Relaxed crystal structures

CuGaGe2P4 (P-42m), relaxed in r2SCAN:
{"group": "P-42m", "cell": {"a": 5.354, "c": 5.401}, "sites": [["Cu", "1a", 0, 0, 0], ["Ga", "1d", 0.5, 0.5, 0], ["Ge", "2f", 0.5, 0, 0.5], ["P", "4n", 0.2402, 0.2402, 0.24]]}
